Relaxed structures: Im-3m Cs(110) on R-3m PtTe(0001)

4 cells of Cs(110) on 8 of PtTe(0001), with [1-11] along [41-50]; the film is strained by +3.4% and −2.1% in the plane and −0.6% along its normal. The learned potential PET-MAD placed the film on the substrate, for up to three pairs of terminations. DFT then relaxed up to 6 Å on each side of the interface, with the rest of the substrate held and the rest of the film rigid, and the same atoms of each slab alone.

The interface (Cs12Pt32Te32), relaxed in r2SCAN+rVV10:
76
Lattice="-1.98 10.2883 0 -9.8999 -3.4294 0 0 0 35.84" pbc="T T F"
Te -7.926 -0.002 6.758
Te -3.966 -0.002 6.758
Te -0.006 -0.002 6.758
Te -9.905 3.427 6.758
Te -5.946 3.427 6.758
Te -1.986 3.427 6.758
Te -7.926 6.856 6.758
Te -3.966 6.856 6.758
Pt -9.905 -1.146 7.992
Pt -5.945 -1.146 7.992
Pt -7.925 2.284 7.992
Pt -3.965 2.284 7.992
Pt -9.905 5.713 7.992
Pt -5.945 5.713 7.992
Pt -1.985 5.713 7.992
Pt -3.965 9.143 7.992
Pt -7.924 -2.288 9.48
Pt -9.904 1.142 9.48
Pt -5.944 1.142 9.48
Pt -1.984 1.142 9.48
Pt -7.924 4.571 9.48
Pt -3.964 4.571 9.48
Pt -5.944 8.001 9.48
Pt -1.984 8.001 9.48
Te -7.924 0 10.733
Te -3.964 0 10.733
Te -0.004 0 10.733
Te -9.903 3.43 10.733
Te -5.944 3.43 10.733
Te -1.984 3.43 10.733
Te -7.924 6.859 10.733
Te -3.964 6.859 10.733
Te -9.896 -1.151 13.474
Te -5.909 -1.143 13.507
Te -7.902 2.277 13.506
Te -3.985 2.271 13.477
Te -9.876 5.711 13.457
Te -5.92 5.729 13.466
Te -1.964 5.678 13.474
Te -3.931 9.135 13.469
Pt -7.91 -2.283 14.715
Pt -9.881 1.127 14.747
Pt -2.003 1.141 14.709
Pt -7.896 4.585 14.72
Pt -3.967 4.56 14.72
Pt -5.905 8.002 14.742
Pt -1.951 7.974 14.705
Pt -5.939 1.131 14.774
Pt -0.013 -0.002 16.122
Pt -7.921 -0.036 16.249
Pt -3.934 -0.018 16.238
Pt -9.844 3.442 16.191
Pt -5.938 3.439 16.222
Pt -1.994 3.428 16.187
Pt -3.915 6.822 16.196
Pt -7.914 6.866 16.188
Te -9.961 -1.189 17.427
Te -1.885 5.722 17.425
Te -9.941 5.762 17.389
Te -3.896 9.096 17.416
Te -5.913 -1.17 17.498
Te -7.896 2.257 17.481
Te -3.962 2.286 17.467
Te -5.937 5.747 17.452
Cs -8.136 -0.256 20.344
Cs -3.535 -0.046 20.343
Cs -8.277 4.651 20.267
Cs -3.757 4.828 20.274
Cs -0.457 1.386 24.777
Cs -5.902 2.243 24.777
Cs -1.447 6.53 24.777
Cs -6.892 7.388 24.777
Cs -2.683 -0.759 29.099
Cs -8.128 0.099 29.099
Cs -3.673 4.386 29.099
Cs -9.118 5.243 29.099

The strained slab of Im-3m Cs(110) alone (Cs12), relaxed in r2SCAN+rVV10:
12
Lattice="-1.98 10.2883 0 -9.8999 -3.4294 0 0 0 22.4" pbc="T T F"
Cs -9.109 5.344 6.845
Cs -2.69 -0.665 6.889
Cs -8.139 0.2 6.925
Cs -3.671 4.493 6.863
Cs -0.45 1.383 11.232
Cs -5.895 2.24 11.232
Cs -1.44 6.527 11.232
Cs -6.885 7.384 11.232
Cs -2.676 -0.762 15.555
Cs -8.121 0.095 15.555
Cs -3.666 4.382 15.555
Cs -9.111 5.24 15.555
